Relaxed structures from a DFT study of an adlayer of atomic N on Al-terminated D023-ZrAl3(110)

They can include metastable forms and reference structures, such as a clean host or a free molecule. Learned potentials proposed many of the starting structures, and made any amorphous part.

A slab (Al66NZr18), relaxed in rev-vdW-DF2 with the first 48 atoms held:
85
Lattice="12.1265 0 0 -0.2084 12.1247 0 0 0 22.5" pbc="T T F"
Al 6.063 0 6
Al 0.993 1.01 6
Al 8.05 2.021 6
Al 2.979 3.031 6
Al 10.036 4.042 6
Al 4.966 5.052 6
Al -0.104 6.062 6
Al 6.952 7.073 6
Al 1.882 8.083 6
Al 8.938 9.094 6
Al 3.869 10.104 6
Al 10.925 11.114 6
Al 3.529 0.505 7.417
Zr 10.662 1.439 7.417
Zr 5.437 2.602 7.417
Al 0.444 3.537 7.417
Al 7.502 4.546 7.417
Zr 2.508 5.481 7.417
Zr 9.41 6.644 7.417
Al 4.416 7.579 7.417
Al 11.474 8.588 7.417
Zr 6.481 9.523 7.417
Zr 1.256 10.685 7.417
Al 8.389 11.62 7.417
Al 6.063 0 8.834
Al 0.993 1.01 8.834
Al 8.05 2.021 8.834
Al 2.979 3.031 8.834
Al 10.036 4.042 8.834
Al 4.966 5.052 8.834
Al -0.104 6.062 8.834
Al 6.952 7.073 8.834
Al 1.882 8.083 8.834
Al 8.938 9.094 8.834
Al 3.869 10.104 8.834
Al 10.925 11.114 8.834
Zr 3.451 0.581 10.25
Al 10.584 1.516 10.25
Al 5.515 2.525 10.25
Zr 0.522 3.46 10.25
Zr 7.423 4.623 10.25
Al 2.43 5.558 10.25
Al 9.488 6.567 10.25
Zr 4.495 7.502 10.25
Zr 11.396 8.665 10.25
Al 6.403 9.599 10.25
Al 1.334 10.608 10.25
Zr 8.467 11.543 10.25
Al 6.048 0.018 11.598
Al 8.031 2.036 11.598
Al 10.036 4.042 11.584
Al -0.086 6.047 11.598
Al 1.898 8.065 11.598
Al 3.868 10.104 11.584
Al 0.992 1.009 11.733
Al 2.944 2.994 11.699
Al 5.002 5.088 11.699
Al 6.953 7.074 11.733
Al 8.951 9.106 11.712
Al 10.912 11.102 11.712
Zr 10.611 1.446 13.04
Zr 9.461 6.637 13.04
Zr 6.473 9.574 13.04
Zr 1.264 10.634 13.04
Zr 5.316 2.721 13.201
Zr 2.63 5.362 13.201
Al 3.444 0.52 13.334
Al 0.461 3.452 13.333
Al 7.484 4.631 13.334
Al 4.502 7.563 13.333
Al 11.436 8.625 13.426
Al 8.427 11.583 13.426
Al 6.04 0.04 14.255
Al 8.009 2.043 14.255
Al 10.036 4.042 14.255
Al -0.063 6.04 14.255
Al 1.905 8.043 14.255
Al 3.869 10.104 14.255
Al 8.964 9.119 14.522
Al 10.899 11.088 14.522
Al 0.894 0.909 14.569
Al 7.052 7.174 14.568
Al 2.717 2.765 14.66
N 3.973 4.041 14.726
Al 5.227 5.319 14.66

A slab (Al66NZr18), relaxed in rev-vdW-DF2 with the first 48 atoms held:
85
Lattice="12.1265 0 0 -0.2084 12.1247 0 0 0 22.5" pbc="T T F"
Al 6.063 0 6
Al 0.993 1.01 6
Al 8.05 2.021 6
Al 2.979 3.031 6
Al 10.036 4.042 6
Al 4.966 5.052 6
Al -0.104 6.062 6
Al 6.952 7.073 6
Al 1.882 8.083 6
Al 8.938 9.094 6
Al 3.869 10.104 6
Al 10.925 11.114 6
Al 3.529 0.505 7.417
Zr 10.662 1.439 7.417
Zr 5.437 2.602 7.417
Al 0.444 3.537 7.417
Al 7.502 4.546 7.417
Zr 2.508 5.481 7.417
Zr 9.41 6.644 7.417
Al 4.416 7.579 7.417
Al 11.474 8.588 7.417
Zr 6.481 9.523 7.417
Zr 1.256 10.685 7.417
Al 8.389 11.62 7.417
Al 6.063 0 8.834
Al 0.993 1.01 8.834
Al 8.05 2.021 8.834
Al 2.979 3.031 8.834
Al 10.036 4.042 8.834
Al 4.966 5.052 8.834
Al -0.104 6.062 8.834
Al 6.952 7.073 8.834
Al 1.882 8.083 8.834
Al 8.938 9.094 8.834
Al 3.869 10.104 8.834
Al 10.925 11.114 8.834
Zr 3.451 0.581 10.25
Al 10.584 1.516 10.25
Al 5.515 2.525 10.25
Zr 0.522 3.46 10.25
Zr 7.423 4.623 10.25
Al 2.43 5.558 10.25
Al 9.488 6.567 10.25
Zr 4.495 7.502 10.25
Zr 11.396 8.665 10.25
Al 6.403 9.599 10.25
Al 1.334 10.608 10.25
Zr 8.467 11.543 10.25
Al 6.073 0.011 11.586
Al 8.054 2.021 11.585
Al 10.035 4.037 11.585
Al 12.011 6.051 11.586
Al 1.869 8.053 11.593
Al 3.898 10.117 11.593
Al 1.016 1.003 11.728
Al 2.966 3.012 11.719
Al 4.979 5.073 11.718
Al 6.932 7.059 11.718
Al 8.958 9.108 11.719
Al 10.932 11.092 11.728
Zr 5.463 2.619 13.036
Zr 2.497 5.481 13.045
Zr 9.394 6.618 13.037
Zr 6.481 9.534 13.045
Zr 10.668 1.435 13.059
Zr 1.356 10.588 13.209
Al 3.516 0.59 13.368
Al 0.515 3.464 13.386
Al 7.438 4.609 13.419
Al 4.48 7.517 13.365
Al 11.389 8.6 13.367
Al 8.463 11.551 13.385
Al 6.103 0.062 14.232
Al 8.067 2.027 14.243
Al 10.031 4.025 14.243
Al 11.962 6.022 14.232
Al 1.813 7.893 14.368
Al 4.059 10.175 14.366
Al 1.028 1.035 14.534
Al 2.981 3.025 14.532
Al 8.945 9.094 14.532
Al 10.901 11.079 14.534
Al 4.978 5.076 14.55
Al 6.929 7.061 14.551
N 2.379 9.582 14.756

A slab (Al66N3Zr18), relaxed in rev-vdW-DF2 with the first 48 atoms held:
87
Lattice="12.1265 0 0 -0.2084 12.1247 0 0 0 22.5" pbc="T T F"
Al 6.063 0 6
Al 0.993 1.01 6
Al 8.05 2.021 6
Al 2.979 3.031 6
Al 10.036 4.042 6
Al 4.966 5.052 6
Al -0.104 6.062 6
Al 6.952 7.073 6
Al 1.882 8.083 6
Al 8.938 9.094 6
Al 3.869 10.104 6
Al 10.925 11.114 6
Al 3.529 0.505 7.417
Zr 10.662 1.439 7.417
Zr 5.437 2.602 7.417
Al 0.444 3.537 7.417
Al 7.502 4.546 7.417
Zr 2.508 5.481 7.417
Zr 9.41 6.644 7.417
Al 4.416 7.579 7.417
Al 11.474 8.588 7.417
Zr 6.481 9.523 7.417
Zr 1.256 10.685 7.417
Al 8.389 11.62 7.417
Al 6.063 0 8.834
Al 0.993 1.01 8.834
Al 8.05 2.021 8.834
Al 2.979 3.031 8.834
Al 10.036 4.042 8.834
Al 4.966 5.052 8.834
Al -0.104 6.062 8.834
Al 6.952 7.073 8.834
Al 1.882 8.083 8.834
Al 8.938 9.094 8.834
Al 3.869 10.104 8.834
Al 10.925 11.114 8.834
Zr 3.451 0.581 10.25
Al 10.584 1.516 10.25
Al 5.515 2.525 10.25
Zr 0.522 3.46 10.25
Zr 7.423 4.623 10.25
Al 2.43 5.558 10.25
Al 9.488 6.567 10.25
Zr 4.495 7.502 10.25
Zr 11.396 8.665 10.25
Al 6.403 9.599 10.25
Al 1.334 10.608 10.25
Zr 8.467 11.543 10.25
Al 6.02 0.005 11.613
Al 8.001 1.995 11.598
Al 10.06 4.08 11.596
Al 5.002 5.088 11.643
Al -0.079 6.062 11.584
Al 1.898 8.071 11.59
Al 3.875 10.091 11.582
Al 2.91 2.989 11.683
Al 6.966 7.077 11.72
Al 8.965 9.128 11.709
Al 10.919 11.128 11.726
Al 0.963 1.019 11.75
Zr 9.502 6.682 13.042
Zr 6.484 9.549 13.022
Zr 1.285 10.633 13.044
Zr 10.496 1.579 13.22
Zr 5.295 2.705 13.154
Al 7.641 4.688 13.216
Zr 2.727 5.336 13.239
Al 3.45 0.505 13.314
Al 0.495 3.503 13.257
Al 4.58 7.52 13.368
Al 11.455 8.658 13.42
Al 8.423 11.538 13.36
Al 0.043 6.104 14.243
Al 1.989 8.051 14.259
Al 3.896 10.109 14.257
Al 5.893 12.116 14.281
Al 10.175 4.257 14.398
N 6.695 3.669 14.498
Al 8.961 9.116 14.534
Al 10.897 11.112 14.527
Al 0.927 0.91 14.567
Al 7.749 2.107 14.65
Al 7.023 7.161 14.568
Al 2.754 2.746 14.667
N 9.506 2.579 14.759
N 3.863 4.187 14.752
Al 5.466 5.025 14.999

A slab (Al66N3Zr18), relaxed in rev-vdW-DF2 with the first 48 atoms held:
87
Lattice="12.1265 0 0 -0.2084 12.1247 0 0 0 22.5" pbc="T T F"
Al 6.063 0 6
Al 0.993 1.01 6
Al 8.05 2.021 6
Al 2.979 3.031 6
Al 10.036 4.042 6
Al 4.966 5.052 6
Al -0.104 6.062 6
Al 6.952 7.073 6
Al 1.882 8.083 6
Al 8.938 9.094 6
Al 3.869 10.104 6
Al 10.925 11.114 6
Al 3.529 0.505 7.417
Zr 10.662 1.439 7.417
Zr 5.437 2.602 7.417
Al 0.444 3.537 7.417
Al 7.502 4.546 7.417
Zr 2.508 5.481 7.417
Zr 9.41 6.644 7.417
Al 4.416 7.579 7.417
Al 11.474 8.588 7.417
Zr 6.481 9.523 7.417
Zr 1.256 10.685 7.417
Al 8.389 11.62 7.417
Al 6.063 0 8.834
Al 0.993 1.01 8.834
Al 8.05 2.021 8.834
Al 2.979 3.031 8.834
Al 10.036 4.042 8.834
Al 4.966 5.052 8.834
Al -0.104 6.062 8.834
Al 6.952 7.073 8.834
Al 1.882 8.083 8.834
Al 8.938 9.094 8.834
Al 3.869 10.104 8.834
Al 10.925 11.114 8.834
Zr 3.451 0.581 10.25
Al 10.584 1.516 10.25
Al 5.515 2.525 10.25
Zr 0.522 3.46 10.25
Zr 7.423 4.623 10.25
Al 2.43 5.558 10.25
Al 9.488 6.567 10.25
Zr 4.495 7.502 10.25
Zr 11.396 8.665 10.25
Al 6.403 9.599 10.25
Al 1.334 10.608 10.25
Zr 8.467 11.543 10.25
Al 6.079 0.003 11.598
Al 8.064 2.034 11.602
Al 10.062 4.038 11.595
Al 12.006 6.079 11.586
Al 1.861 8.058 11.581
Al 3.889 10.134 11.583
Al 1.05 1.024 11.701
Al 2.979 3.02 11.745
Al 4.974 5.055 11.726
Al 6.912 7.041 11.72
Al 8.921 9.083 11.712
Al 10.901 11.074 11.672
Zr 2.477 5.533 13.037
Zr 9.37 6.608 13.021
Zr 6.386 9.49 13.037
Zr 5.525 2.571 13.07
Al 8.241 11.502 13.142
Zr 10.781 1.351 13.189
Al 3.467 0.622 13.326
Al 0.535 3.529 13.332
Al 11.3 8.598 13.311
Al 7.455 4.6 13.423
Al 4.442 7.502 13.39
Zr 1.096 10.764 13.444
Al 11.941 6.017 14.239
Al 5.932 0.015 14.279
Al 10.017 4.043 14.255
Al 1.721 7.96 14.346
Al 8.142 1.978 14.391
Al 3.941 10.152 14.362
N 9.266 0.438 14.484
Al 8.86 9.034 14.547
Al 3.065 3.135 14.574
Al 4.992 5.068 14.562
Al 6.911 7.051 14.564
Al 1.188 1.302 14.681
N 11.881 12.066 14.712
N 2.251 9.644 14.797
Al 10.285 11.227 15.045

A slab (Al66N3Zr18), relaxed in rev-vdW-DF2 with the first 48 atoms held:
87
Lattice="12.1265 0 0 -0.2084 12.1247 0 0 0 22.5" pbc="T T F"
Al 6.063 0 6
Al 0.993 1.01 6
Al 8.05 2.021 6
Al 2.979 3.031 6
Al 10.036 4.042 6
Al 4.966 5.052 6
Al -0.104 6.062 6
Al 6.952 7.073 6
Al 1.882 8.083 6
Al 8.938 9.094 6
Al 3.869 10.104 6
Al 10.925 11.114 6
Al 3.529 0.505 7.417
Zr 10.662 1.439 7.417
Zr 5.437 2.602 7.417
Al 0.444 3.537 7.417
Al 7.502 4.546 7.417
Zr 2.508 5.481 7.417
Zr 9.41 6.644 7.417
Al 4.416 7.579 7.417
Al 11.474 8.588 7.417
Zr 6.481 9.523 7.417
Zr 1.256 10.685 7.417
Al 8.389 11.62 7.417
Al 6.063 0 8.834
Al 0.993 1.01 8.834
Al 8.05 2.021 8.834
Al 2.979 3.031 8.834
Al 10.036 4.042 8.834
Al 4.966 5.052 8.834
Al -0.104 6.062 8.834
Al 6.952 7.073 8.834
Al 1.882 8.083 8.834
Al 8.938 9.094 8.834
Al 3.869 10.104 8.834
Al 10.925 11.114 8.834
Zr 3.451 0.581 10.25
Al 10.584 1.516 10.25
Al 5.515 2.525 10.25
Zr 0.522 3.46 10.25
Zr 7.423 4.623 10.25
Al 2.43 5.558 10.25
Al 9.488 6.567 10.25
Zr 4.495 7.502 10.25
Zr 11.396 8.665 10.25
Al 6.403 9.599 10.25
Al 1.334 10.608 10.25
Zr 8.467 11.543 10.25
Al 8.063 2.028 11.6
Al 10.046 4.05 11.619
Al 12.002 6.095 11.603
Al 1.875 8.103 11.596
Al 3.87 10.106 11.618
Al 5.879 12.1 11.604
Al 1.039 1.034 11.68
Al 2.98 3.026 11.732
Al 4.961 5.036 11.734
Al 6.901 7.028 11.681
Al 8.946 9.102 11.682
Al 10.895 11.098 11.654
Zr 2.446 5.532 13.035
Zr 5.508 2.502 13.066
Zr 10.776 1.376 13.152
Zr 9.261 6.733 13.178
Al 11.443 8.546 13.18
Zr 6.551 9.357 13.216
Al 8.282 11.538 13.18
Al 3.458 0.555 13.323
Al 0.491 3.557 13.323
Al 7.435 4.548 13.326
Al 4.396 7.506 13.349
Zr 1.045 10.842 13.274
Al 10.002 4.097 14.287
Al 11.965 6.038 14.291
Al 1.819 8.119 14.294
Al 3.786 10.071 14.292
Al 5.715 12.023 14.297
Al 8.104 2.023 14.402
N 9.278 0.547 14.526
Al 1.183 1.312 14.64
Al 3.034 3.088 14.561
Al 4.888 4.944 14.561
Al 9.236 9.265 14.566
Al 6.673 6.785 14.664
N 7.913 8.067 14.712
N -0.185 12.044 14.746
Al 10.3 11.453 15.248

A slab (Al66N3Zr18), relaxed in rev-vdW-DF2 with the first 48 atoms held:
87
Lattice="12.1265 0 0 -0.2084 12.1247 0 0 0 22.5" pbc="T T F"
Al 6.063 0 6
Al 0.993 1.01 6
Al 8.05 2.021 6
Al 2.979 3.031 6
Al 10.036 4.042 6
Al 4.966 5.052 6
Al -0.104 6.062 6
Al 6.952 7.073 6
Al 1.882 8.083 6
Al 8.938 9.094 6
Al 3.869 10.104 6
Al 10.925 11.114 6
Al 3.529 0.505 7.417
Zr 10.662 1.439 7.417
Zr 5.437 2.602 7.417
Al 0.444 3.537 7.417
Al 7.502 4.546 7.417
Zr 2.508 5.481 7.417
Zr 9.41 6.644 7.417
Al 4.416 7.579 7.417
Al 11.474 8.588 7.417
Zr 6.481 9.523 7.417
Zr 1.256 10.685 7.417
Al 8.389 11.62 7.417
Al 6.063 0 8.834
Al 0.993 1.01 8.834
Al 8.05 2.021 8.834
Al 2.979 3.031 8.834
Al 10.036 4.042 8.834
Al 4.966 5.052 8.834
Al -0.104 6.062 8.834
Al 6.952 7.073 8.834
Al 1.882 8.083 8.834
Al 8.938 9.094 8.834
Al 3.869 10.104 8.834
Al 10.925 11.114 8.834
Zr 3.451 0.581 10.25
Al 10.584 1.516 10.25
Al 5.515 2.525 10.25
Zr 0.522 3.46 10.25
Zr 7.423 4.623 10.25
Al 2.43 5.558 10.25
Al 9.488 6.567 10.25
Zr 4.495 7.502 10.25
Zr 11.396 8.665 10.25
Al 6.403 9.599 10.25
Al 1.334 10.608 10.25
Zr 8.467 11.543 10.25
Al 6.065 0.001 11.588
Al 8.032 1.993 11.59
Al 10.066 4.061 11.591
Al -0.104 6.064 11.588
Al 1.855 8.065 11.591
Al 3.887 10.135 11.592
Al 1.022 1.04 11.708
Al 2.972 3.024 11.733
Al 4.989 5.076 11.726
Al 6.928 7.048 11.726
Al 8.944 9.1 11.733
Al 10.895 11.084 11.708
Zr 5.489 2.612 13.025
Zr 2.516 5.534 13.024
Zr 9.4 6.589 13.025
Zr 6.426 9.512 13.024
Al 3.532 0.614 13.307
Al 0.553 3.542 13.307
Al 7.445 4.6 13.346
Al 4.47 7.524 13.346
Al 11.363 8.581 13.307
Al 8.384 11.509 13.307
Zr 10.709 1.391 13.389
Zr 1.207 10.732 13.387
Al 12.02 6.061 14.237
Al 5.853 12.123 14.237
Al 7.909 1.951 14.36
Al 10.101 4.18 14.361
Al 1.814 7.942 14.361
Al 4.005 10.172 14.362
Al 3.093 3.147 14.551
Al 5.012 5.1 14.576
Al 6.903 7.023 14.576
Al 8.822 8.975 14.551
N -0.001 -0.001 14.659
Al 1.265 1.288 14.651
Al 10.65 10.836 14.651
N 9.599 2.482 14.792
N 2.315 9.641 14.791

A slab (Al66N6Zr18), relaxed in rev-vdW-DF2 with the first 48 atoms held:
90
Lattice="12.1265 0 0 -0.2084 12.1247 0 0 0 22.5" pbc="T T F"
Al 6.063 0 6
Al 0.993 1.01 6
Al 8.05 2.021 6
Al 2.979 3.031 6
Al 10.036 4.042 6
Al 4.966 5.052 6
Al -0.104 6.062 6
Al 6.952 7.073 6
Al 1.882 8.083 6
Al 8.938 9.094 6
Al 3.869 10.104 6
Al 10.925 11.114 6
Al 3.529 0.505 7.417
Zr 10.662 1.439 7.417
Zr 5.437 2.602 7.417
Al 0.444 3.537 7.417
Al 7.502 4.546 7.417
Zr 2.508 5.481 7.417
Zr 9.41 6.644 7.417
Al 4.416 7.579 7.417
Al 11.474 8.588 7.417
Zr 6.481 9.523 7.417
Zr 1.256 10.685 7.417
Al 8.389 11.62 7.417
Al 6.063 0 8.834
Al 0.993 1.01 8.834
Al 8.05 2.021 8.834
Al 2.979 3.031 8.834
Al 10.036 4.042 8.834
Al 4.966 5.052 8.834
Al -0.104 6.062 8.834
Al 6.952 7.073 8.834
Al 1.882 8.083 8.834
Al 8.938 9.094 8.834
Al 3.869 10.104 8.834
Al 10.925 11.114 8.834
Zr 3.451 0.581 10.25
Al 10.584 1.516 10.25
Al 5.515 2.525 10.25
Zr 0.522 3.46 10.25
Zr 7.423 4.623 10.25
Al 2.43 5.558 10.25
Al 9.488 6.567 10.25
Zr 4.495 7.502 10.25
Zr 11.396 8.665 10.25
Al 6.403 9.599 10.25
Al 1.334 10.608 10.25
Zr 8.467 11.543 10.25
Al 6.056 0.049 11.629
Al 8.028 2.006 11.631
Al 10.078 4.066 11.591
Al 5.02 5.102 11.636
Al -0.067 6.047 11.591
Al 1.867 8.075 11.631
Al 3.834 10.064 11.596
Al 0.982 1.037 11.672
Al 2.945 3.009 11.669
Al 6.974 7.102 11.732
Al 8.934 9.127 11.748
Al 10.875 11.119 11.69
Zr 9.529 6.639 13.027
Al 0.514 3.603 13.138
Zr 1.147 10.761 13.136
Al 3.627 0.566 13.222
Zr 5.351 2.753 13.179
Al 7.637 4.709 13.203
Zr 2.725 5.364 13.197
Zr 6.351 9.664 13.188
Al 8.436 11.584 13.218
Al 4.556 7.491 13.254
Al 11.464 8.6 13.294
Zr 10.809 1.395 13.493
Al 0.049 6.144 14.275
Al 2.037 8.017 14.317
Al 6.261 0.132 14.397
Al 10.218 4.22 14.389
N 6.766 3.691 14.544
Al 2.743 2.871 14.602
Al 6.972 7.145 14.566
Al 8.909 8.984 14.574
Al 10.709 10.801 14.645
N 2.547 11.628 14.559
Al 7.864 2.167 14.672
N 3.933 4.245 14.709
Al 3.619 10.103 14.714
N 12.031 0.112 14.783
N 9.637 2.53 14.818
N 5.365 10.589 14.782
Al 5.54 5.019 15.089
Al 1.542 0.741 15.245

A slab (Al66N6Zr18), relaxed in rev-vdW-DF2 with the first 48 atoms held:
90
Lattice="12.1265 0 0 -0.2084 12.1247 0 0 0 22.5" pbc="T T F"
Al 6.063 0 6
Al 0.993 1.01 6
Al 8.05 2.021 6
Al 2.979 3.031 6
Al 10.036 4.042 6
Al 4.966 5.052 6
Al -0.104 6.062 6
Al 6.952 7.073 6
Al 1.882 8.083 6
Al 8.938 9.094 6
Al 3.869 10.104 6
Al 10.925 11.114 6
Al 3.529 0.505 7.417
Zr 10.662 1.439 7.417
Zr 5.437 2.602 7.417
Al 0.444 3.537 7.417
Al 7.502 4.546 7.417
Zr 2.508 5.481 7.417
Zr 9.41 6.644 7.417
Al 4.416 7.579 7.417
Al 11.474 8.588 7.417
Zr 6.481 9.523 7.417
Zr 1.256 10.685 7.417
Al 8.389 11.62 7.417
Al 6.063 0 8.834
Al 0.993 1.01 8.834
Al 8.05 2.021 8.834
Al 2.979 3.031 8.834
Al 10.036 4.042 8.834
Al 4.966 5.052 8.834
Al -0.104 6.062 8.834
Al 6.952 7.073 8.834
Al 1.882 8.083 8.834
Al 8.938 9.094 8.834
Al 3.869 10.104 8.834
Al 10.925 11.114 8.834
Zr 3.451 0.581 10.25
Al 10.584 1.516 10.25
Al 5.515 2.525 10.25
Zr 0.522 3.46 10.25
Zr 7.423 4.623 10.25
Al 2.43 5.558 10.25
Al 9.488 6.567 10.25
Zr 4.495 7.502 10.25
Zr 11.396 8.665 10.25
Al 6.403 9.599 10.25
Al 1.334 10.608 10.25
Zr 8.467 11.543 10.25
Al 8.089 2.021 11.526
Al 10.085 4.1 11.592
Al -0.077 6.061 11.587
Al 1.838 8.074 11.613
Al 3.804 10.056 11.589
Al 5.815 12.081 11.555
Al 0.998 1.067 11.662
Al 3.03 3.025 11.72
Al 5.024 5.047 11.724
Al 6.949 7.097 11.712
Al 8.914 9.155 11.741
Al 10.854 11.146 11.694
Zr 2.594 5.492 13.044
Zr 9.485 6.697 13.029
Al 3.563 0.626 13.138
Zr 5.619 2.497 13.094
Al 0.636 3.576 13.237
Al 7.63 4.725 13.192
Zr 6.273 9.597 13.198
Zr 1.102 10.796 13.157
Al 4.513 7.443 13.291
Al 11.384 8.684 13.325
Al 8.251 11.809 13.438
Zr 10.854 1.486 13.457
Al 0.024 6.203 14.244
Al 10.323 4.301 14.329
Al 1.959 8.044 14.284
N 7.338 0.847 14.502
N 6.711 3.714 14.535
Al 6.963 7.099 14.545
Al 8.816 9.127 14.534
N 2.545 11.701 14.52
Al 5.722 0.085 14.598
Al 3.037 3.098 14.557
Al 3.507 10.081 14.636
Al 10.655 10.941 14.603
N 12.078 0.178 14.732
Al 5.226 4.956 14.721
N 5.285 10.436 14.822
Al 7.997 2.442 14.938
N 9.762 2.653 14.859
Al 1.573 0.949 15.052

A slab (Al66N6Zr18), relaxed in rev-vdW-DF2 with the first 48 atoms held:
90
Lattice="12.1265 0 0 -0.2084 12.1247 0 0 0 22.5" pbc="T T F"
Al 6.063 0 6
Al 0.993 1.01 6
Al 8.05 2.021 6
Al 2.979 3.031 6
Al 10.036 4.042 6
Al 4.966 5.052 6
Al -0.104 6.062 6
Al 6.952 7.073 6
Al 1.882 8.083 6
Al 8.938 9.094 6
Al 3.869 10.104 6
Al 10.925 11.114 6
Al 3.529 0.505 7.417
Zr 10.662 1.439 7.417
Zr 5.437 2.602 7.417
Al 0.444 3.537 7.417
Al 7.502 4.546 7.417
Zr 2.508 5.481 7.417
Zr 9.41 6.644 7.417
Al 4.416 7.579 7.417
Al 11.474 8.588 7.417
Zr 6.481 9.523 7.417
Zr 1.256 10.685 7.417
Al 8.389 11.62 7.417
Al 6.063 0 8.834
Al 0.993 1.01 8.834
Al 8.05 2.021 8.834
Al 2.979 3.031 8.834
Al 10.036 4.042 8.834
Al 4.966 5.052 8.834
Al -0.104 6.062 8.834
Al 6.952 7.073 8.834
Al 1.882 8.083 8.834
Al 8.938 9.094 8.834
Al 3.869 10.104 8.834
Al 10.925 11.114 8.834
Zr 3.451 0.581 10.25
Al 10.584 1.516 10.25
Al 5.515 2.525 10.25
Zr 0.522 3.46 10.25
Zr 7.423 4.623 10.25
Al 2.43 5.558 10.25
Al 9.488 6.567 10.25
Zr 4.495 7.502 10.25
Zr 11.396 8.665 10.25
Al 6.403 9.599 10.25
Al 1.334 10.608 10.25
Zr 8.467 11.543 10.25
Al 8.085 2.015 11.532
Al 5.811 12.096 11.541
Al 10.092 4.093 11.602
Al -0.088 6.07 11.583
Al 1.868 8.083 11.6
Al 3.804 10.087 11.586
Al 0.99 1.076 11.69
Al 5.009 5.046 11.735
Al 6.931 7.105 11.728
Al 8.913 9.155 11.735
Al 10.875 11.134 11.685
Al 3.024 3.009 11.792
Zr 9.466 6.695 13.015
Zr 5.619 2.469 13.077
Al 3.445 0.542 13.169
Al 0.548 3.583 13.18
Al 7.582 4.739 13.202
Al 4.434 7.548 13.2
Zr 6.277 9.612 13.187
Zr 1.079 10.842 13.217
Zr 2.671 5.413 13.335
Al 11.331 8.718 13.344
Zr 10.727 1.512 13.368
Al 8.163 11.861 13.491
Al 10.225 4.311 14.339
Al -0.043 6.183 14.254
Al 1.792 8.099 14.273
Al 3.575 9.981 14.352
N 7.201 0.884 14.52
Al 6.94 7.135 14.541
Al 8.778 9.105 14.53
Al 5.595 0.096 14.648
Al 1.231 1.331 14.628
N 6.673 3.715 14.559
Al 10.531 11.01 14.577
N 12.118 0.036 14.693
Al 3.207 2.877 14.805
N 5.285 10.445 14.824
N 9.709 2.637 14.853
Al 5.386 5.086 14.894
Al 7.94 2.439 14.979
N 3.616 4.649 15.043

A slab (Al66N6Zr18), relaxed in rev-vdW-DF2 with the first 48 atoms held:
90
Lattice="12.1265 0 0 -0.2084 12.1247 0 0 0 22.5" pbc="T T F"
Al 6.063 0 6
Al 0.993 1.01 6
Al 8.05 2.021 6
Al 2.979 3.031 6
Al 10.036 4.042 6
Al 4.966 5.052 6
Al -0.104 6.062 6
Al 6.952 7.073 6
Al 1.882 8.083 6
Al 8.938 9.094 6
Al 3.869 10.104 6
Al 10.925 11.114 6
Al 3.529 0.505 7.417
Zr 10.662 1.439 7.417
Zr 5.437 2.602 7.417
Al 0.444 3.537 7.417
Al 7.502 4.546 7.417
Zr 2.508 5.481 7.417
Zr 9.41 6.644 7.417
Al 4.416 7.579 7.417
Al 11.474 8.588 7.417
Zr 6.481 9.523 7.417
Zr 1.256 10.685 7.417
Al 8.389 11.62 7.417
Al 6.063 0 8.834
Al 0.993 1.01 8.834
Al 8.05 2.021 8.834
Al 2.979 3.031 8.834
Al 10.036 4.042 8.834
Al 4.966 5.052 8.834
Al -0.104 6.062 8.834
Al 6.952 7.073 8.834
Al 1.882 8.083 8.834
Al 8.938 9.094 8.834
Al 3.869 10.104 8.834
Al 10.925 11.114 8.834
Zr 3.451 0.581 10.25
Al 10.584 1.516 10.25
Al 5.515 2.525 10.25
Zr 0.522 3.46 10.25
Zr 7.423 4.623 10.25
Al 2.43 5.558 10.25
Al 9.488 6.567 10.25
Zr 4.495 7.502 10.25
Zr 11.396 8.665 10.25
Al 6.403 9.599 10.25
Al 1.334 10.608 10.25
Zr 8.467 11.543 10.25
Al 6.069 0.048 11.604
Al 1.004 1.04 11.649
Al 8.057 1.998 11.623
Al 10.017 4.012 11.616
Al 5.035 5.107 11.648
Al -0.039 6.041 11.587
Al 1.867 8.078 11.62
Al 3.823 10.056 11.6
Al 2.974 3.012 11.68
Al 7 7.112 11.741
Al 10.865 11.08 11.687
Al 8.93 9.086 11.772
Al 7.614 4.684 13.059
Zr 1.153 10.787 13.113
Al 3.637 0.592 13.228
Zr 5.416 2.74 13.179
Al 0.636 3.457 13.239
Zr 2.735 5.361 13.215
Zr 9.66 6.521 13.213
Zr 6.315 9.691 13.183
Al 8.429 11.566 13.23
Zr 10.816 1.326 13.263
Al 4.603 7.461 13.254
Al 11.514 8.603 13.26
Al 2.085 8.057 14.293
Al 6.232 0.177 14.407
Al 8.048 2.116 14.403
Al 10.302 3.809 14.431
Al 0.204 6.136 14.382
N 6.922 3.667 14.504
Al 7.004 7.168 14.549
Al 8.875 9.008 14.552
Al 10.696 10.822 14.614
N 2.514 11.676 14.551
Al 2.859 2.882 14.671
N 4.068 4.236 14.708
Al 3.589 10.153 14.727
N 11.977 0.157 14.772
N 10.636 5.554 14.79
N 5.335 10.636 14.763
Al 5.692 4.978 15.088
Al 1.49 0.803 15.19
